Relaxed surfaces of CuPt8 (I4/mmm)

Miller indices refer to the conventional cell with roughly a = 8.3 Å, c = 3.9 Å. A slab's termination, or an adsorbate's site, needn't be the most stable one. Unless it was free, the lattice is the bulk crystal's, which may come from another functional.

A (301) slab (4 Cu and 32 Pt atoms), relaxed in r2SCAN:
36
Lattice="8.2911 0 0 4.1526 7.1762 0 0 0 21.0475" pbc="T T F"
Pt 4.129 0.812 7.148
Pt 2.77 3.167 7.148
Cu 5.534 3.191 7.099
Pt 8.288 3.2 7.113
Pt 6.921 5.571 7.113
Pt 1.405 0.81 7.162
Pt 6.916 0.814 7.178
Pt 4.168 5.579 7.178
Pt 9.668 5.575 7.177
Pt 5.49 1.613 9.338
Pt 4.146 3.944 9.338
Pt 6.9 3.979 9.341
Cu 2.767 1.595 9.367
Pt 8.337 1.582 9.432
Pt 5.545 6.424 9.432
Pt 9.705 3.964 9.457
Pt 8.292 6.415 9.457
Pt 11.083 6.392 9.498
Pt 4.129 2.381 11.55
Pt 2.723 0.015 11.615
Pt 1.376 2.349 11.615
Pt 6.92 2.358 11.591
Pt 5.507 4.809 11.591
Cu 0.002 0.001 11.681
Pt 8.312 4.794 11.706
Pt 11.066 4.829 11.709
Pt 9.722 7.159 11.709
Pt 1.363 0.786 13.885
Pt 4.143 0.783 13.869
Pt 6.931 0.785 13.9
Pt 2.753 3.194 13.869
Pt 5.544 3.197 13.87
Pt 8.291 3.202 13.934
Pt 4.151 5.606 13.9
Pt 6.924 5.572 13.934
Cu 9.679 5.582 13.948

A (301) slab with C added as an adsorbate (1 C, 4 Cu and 32 Pt atoms), relaxed in r2SCAN with the first 18 atoms held:
37
Lattice="-4.1385 7.1762 0 -8.2911 0 0 0 0 21.0475" pbc="T T F"
Cu -2.758 3.191 5.849
Pt -6.886 0.81 5.912
Pt -4.162 0.812 5.898
Pt -1.375 0.814 5.928
Pt -8.294 3.2 5.863
Pt -5.521 3.167 5.898
Pt -9.661 5.571 5.863
Pt -6.914 5.575 5.927
Pt -4.123 5.579 5.928
Cu -5.525 1.595 8.117
Pt -2.801 1.613 8.088
Pt -4.145 3.944 8.088
Pt -9.682 3.979 8.091
Pt -8.245 1.582 8.182
Pt -6.877 3.964 8.207
Pt -11.038 6.424 8.182
Pt -8.29 6.415 8.207
Pt -5.499 6.392 8.248
Pt -4.147 2.39 10.328
Cu -8.284 0.004 10.408
Pt -5.561 0.003 10.397
Pt -6.921 2.361 10.397
Pt -1.366 2.37 10.355
Pt -5.515 4.822 10.44
Pt -2.772 4.807 10.355
Pt -6.865 7.164 10.44
Pt -8.282 4.786 10.464
Pt -1.359 0.749 12.624
Pt -6.933 0.783 12.638
Pt -4.125 0.799 12.635
Pt -5.513 3.206 12.635
Pt -4.171 5.625 12.624
Pt -2.845 3.141 12.73
Cu -6.874 5.599 12.652
Pt -8.159 3.134 12.799
Pt -9.651 5.721 12.799
C -9.653 3.996 13.528

A (301) slab with C added as an adsorbate (1 C, 4 Cu and 32 Pt atoms), relaxed in r2SCAN with the first 18 atoms held:
37
Lattice="-4.1385 7.1762 0 -8.2911 0 0 0 0 21.0475" pbc="T T F"
Cu -2.758 3.191 5.849
Pt -6.886 0.81 5.912
Pt -4.162 0.812 5.898
Pt -1.375 0.814 5.928
Pt -8.294 3.2 5.863
Pt -5.521 3.167 5.898
Pt -9.661 5.571 5.863
Pt -6.914 5.575 5.927
Pt -4.123 5.579 5.928
Cu -5.525 1.595 8.117
Pt -2.801 1.613 8.088
Pt -4.145 3.944 8.088
Pt -9.682 3.979 8.091
Pt -8.245 1.582 8.182
Pt -6.877 3.964 8.207
Pt -11.038 6.424 8.182
Pt -8.29 6.415 8.207
Pt -5.499 6.392 8.248
Pt -4.16 2.382 10.302
Pt -5.573 0.021 10.377
Pt -6.912 2.342 10.376
Pt -1.367 2.35 10.354
Pt -8.264 4.796 10.427
Pt -2.789 4.815 10.354
Cu -8.286 0.003 10.459
Pt -5.503 4.832 10.47
Pt -6.851 7.169 10.47
Pt -4.155 0.785 12.632
Pt -5.54 3.187 12.631
Pt -2.731 3.207 12.624
Pt -8.271 3.25 12.669
Pt -9.606 5.565 12.669
Cu -6.924 5.57 12.677
Pt -6.859 0.826 12.751
Pt -1.444 0.83 12.765
Pt -4.142 5.51 12.765
C -4.16 7.164 13.682

A (301) slab with CH3 added as an adsorbate (1 C, 4 Cu, 3 H and 32 Pt atoms), relaxed in r2SCAN with the first 18 atoms held:
40
Lattice="-4.1385 7.1762 0 -8.2911 0 0 0 0 21.0475" pbc="T T F"
Cu -2.758 3.191 5.849
Pt -6.886 0.81 5.912
Pt -4.162 0.812 5.898
Pt -1.375 0.814 5.928
Pt -8.294 3.2 5.863
Pt -5.521 3.167 5.898
Pt -9.661 5.571 5.863
Pt -6.914 5.575 5.927
Pt -4.123 5.579 5.928
Cu -5.525 1.595 8.117
Pt -2.801 1.613 8.088
Pt -4.145 3.944 8.088
Pt -9.682 3.979 8.091
Pt -8.245 1.582 8.182
Pt -6.877 3.964 8.207
Pt -11.038 6.424 8.182
Pt -8.29 6.415 8.207
Pt -5.499 6.392 8.248
Pt -9.657 2.375 10.338
Pt -4.155 2.399 10.298
Cu -8.284 0.018 10.419
Pt -5.562 0.02 10.39
Pt -6.913 2.366 10.361
Pt -11.057 4.831 10.365
Pt -5.517 4.84 10.445
Pt -8.283 4.816 10.468
Pt -6.863 7.175 10.453
Pt -6.925 0.827 12.626
Pt -4.139 0.832 12.618
Pt -1.355 0.82 12.634
Pt -5.534 3.23 12.616
Pt -2.744 3.226 12.614
Pt -4.138 5.638 12.622
Pt -8.284 3.239 12.672
Cu -6.89 5.617 12.67
Pt -9.65 5.632 12.856
C -9.612 5.627 14.912
H -8.752 5.044 15.237
H -10.535 5.171 15.266
H -9.534 6.656 15.26
